Relaxed structures: Fm-3m LiBr(100) on P-43m Cu3NbS4(100)

4 cells of LiBr(100) on 2 of Cu3NbS4(100), with [01-1] along [011]; the film is strained by +0.1% and +0.1% in the plane and +0.1% along its normal. The learned potential PET-MAD placed the film on the substrate, for up to three pairs of terminations. DFT then relaxed up to 6 Å on each side of the interface, with the rest of the substrate held and the rest of the film rigid, and the same atoms of each slab alone.

The interface (28 Br, 24 Cu, 28 Li, 8 Nb and 32 S atoms), relaxed in r2SCAN+rVV10:
120
Lattice="5.4478 5.4478 0 -5.4478 5.4478 0 0 0 53.76" pbc="T T F"
Cu 2.723 2.729 7.314
S 1.376 1.378 8.475
S -1.334 4.114 8.478
S 1.337 6.786 8.476
S -1.372 9.522 8.473
Nb -2.721 2.725 9.658
Nb 2.727 2.726 9.842
Cu 0 2.785 9.806
Cu -2.665 5.447 9.804
Cu 2.659 5.452 9.806
Cu 0.005 8.108 9.808
S 4.041 6.854 11.058
S 1.407 9.488 11.059
S 1.392 4.055 11.162
S -1.394 6.839 11.164
Cu -2.723 2.725 12.455
Cu 2.723 2.725 12.528
S 1.389 1.389 13.88
S -1.389 4.059 13.88
S 4.058 4.059 13.88
S 1.389 6.837 13.88
Nb -2.724 2.724 15.215
Cu 0 2.724 15.215
Nb 2.724 2.724 15.215
Cu -2.724 5.448 15.215
Cu 2.724 5.448 15.215
Cu 0 8.172 15.215
S -1.389 1.389 16.549
S -4.059 4.059 16.549
S 1.389 4.059 16.549
S -1.389 6.837 16.549
Cu -2.724 2.724 17.939
Cu 2.724 2.724 17.939
S 1.389 1.389 19.328
S -1.389 4.059 19.328
S 4.058 4.059 19.328
S 1.389 6.837 19.328
Nb -2.724 2.724 20.663
Cu 0 2.724 20.663
Nb 2.724 2.724 20.663
Cu -2.724 5.448 20.663
Cu 2.724 5.448 20.663
Cu 0 8.172 20.663
S -1.389 1.389 21.997
S -4.059 4.059 21.997
S 1.389 4.059 21.997
S -1.389 6.837 21.997
Cu -2.724 2.724 23.346
Cu 2.723 2.723 23.422
S -1.386 4.061 24.701
S 1.386 6.833 24.7
S -4.038 6.856 24.805
S -1.41 9.484 24.805
Nb -2.724 2.723 26.026
Cu 0 2.771 26.058
Cu -2.676 5.447 26.058
Cu 2.676 5.447 26.057
Cu -0.001 8.122 26.057
Nb 2.724 2.723 26.203
S 1.315 4.132 27.368
S -1.316 6.762 27.369
S 4.061 6.832 27.369
S 1.385 9.508 27.369
Cu 2.72 8.168 28.665
Li 1.413 4.035 29.953
Li -1.413 6.865 29.954
Br 1.366 1.365 30.131
Br 4.081 4.086 30.13
Br -1.358 4.089 30.174
Br 1.351 6.802 30.174
Li -1.182 1.19 30.313
Li -4.264 4.263 30.311
Li 1.397 1.4 32.822
Li 4.045 4.049 32.821
Br 1.351 4.093 32.841
Br -1.359 6.802 32.841
Li -1.363 4.09 32.867
Li 1.357 6.808 32.867
Br 4.086 6.805 32.885
Br 1.355 9.537 32.884
Li -1.365 1.364 35.578
Br 1.359 1.363 35.578
Li -4.088 4.087 35.578
Br -1.365 4.087 35.578
Li 1.359 4.087 35.578
Br 4.083 4.087 35.578
Li -1.365 6.811 35.578
Br 1.359 6.811 35.578
Br -1.365 1.364 38.302
Li 1.359 1.363 38.302
Br -4.088 4.087 38.302
Li -1.365 4.087 38.302
Br 1.359 4.087 38.302
Li 4.083 4.087 38.302
Br -1.365 6.811 38.302
Li 1.359 6.811 38.302
Li -1.365 1.364 41.027
Br 1.359 1.363 41.027
Li -4.088 4.087 41.027
Br -1.365 4.087 41.027
Li 1.359 4.087 41.027
Br 4.083 4.087 41.027
Li -1.365 6.811 41.027
Br 1.359 6.811 41.027
Br 1.361 4.085 43.708
Br -1.363 6.809 43.708
Br 4.085 6.809 43.708
Br 1.361 9.533 43.708
Li -1.352 4.094 43.791
Li -4.076 6.818 43.791
Li 1.372 6.818 43.791
Li -1.352 9.542 43.791
Li -1.365 1.367 46.27
Li -4.088 4.091 46.27
Li 1.359 4.091 46.27
Li -1.365 6.815 46.27
Br 1.36 1.363 46.503
Br -1.364 4.086 46.503
Br 4.084 4.086 46.503
Br 1.36 6.81 46.503

The strained slab of Fm-3m LiBr(100) alone (28 Br and 28 Li atoms), relaxed in r2SCAN+rVV10:
56
Lattice="5.4478 5.4478 0 -5.4478 5.4478 0 0 0 30.24" pbc="T T F"
Br 1.352 1.365 6.921
Br -1.366 4.096 6.918
Br 1.368 6.811 6.92
Br -1.363 9.53 6.917
Li -1.347 1.372 7.152
Li -4.078 4.092 7.159
Li 1.361 4.104 7.162
Li -1.361 6.825 7.163
Li 1.357 1.363 9.621
Li -1.368 4.09 9.622
Li 4.082 4.097 9.623
Li 1.361 6.817 9.62
Br -1.362 1.367 9.718
Br 1.362 4.089 9.718
Br -1.366 6.811 9.718
Br 1.356 9.533 9.716
Li -1.366 1.365 12.398
Br 1.358 1.365 12.398
Li -4.09 4.089 12.398
Br -1.366 4.089 12.398
Li 1.358 4.089 12.398
Br 4.082 4.089 12.398
Li -1.366 6.813 12.398
Br 1.358 6.813 12.398
Br -1.366 1.365 15.123
Li 1.358 1.365 15.123
Br -4.09 4.089 15.123
Li -1.366 4.089 15.123
Br 1.358 4.089 15.123
Li 4.082 4.089 15.123
Br -1.366 6.813 15.123
Li 1.358 6.813 15.123
Li -1.366 1.365 17.848
Br 1.358 1.365 17.848
Li -4.09 4.089 17.848
Br -1.366 4.089 17.848
Li 1.358 4.089 17.848
Br 4.082 4.089 17.848
Li -1.366 6.813 17.848
Br 1.358 6.813 17.848
Br -1.364 1.363 20.529
Br -4.087 4.087 20.529
Br 1.36 4.087 20.529
Br -1.364 6.811 20.529
Li 1.371 1.372 20.612
Li -1.353 4.096 20.612
Li 4.095 4.096 20.612
Li 1.371 6.82 20.612
Li -1.366 1.368 23.09
Li -4.089 4.092 23.09
Li 1.358 4.092 23.09
Li -1.366 6.816 23.09
Br 1.359 1.364 23.323
Br -1.365 4.088 23.323
Br 4.083 4.088 23.323
Br 1.359 6.812 23.323
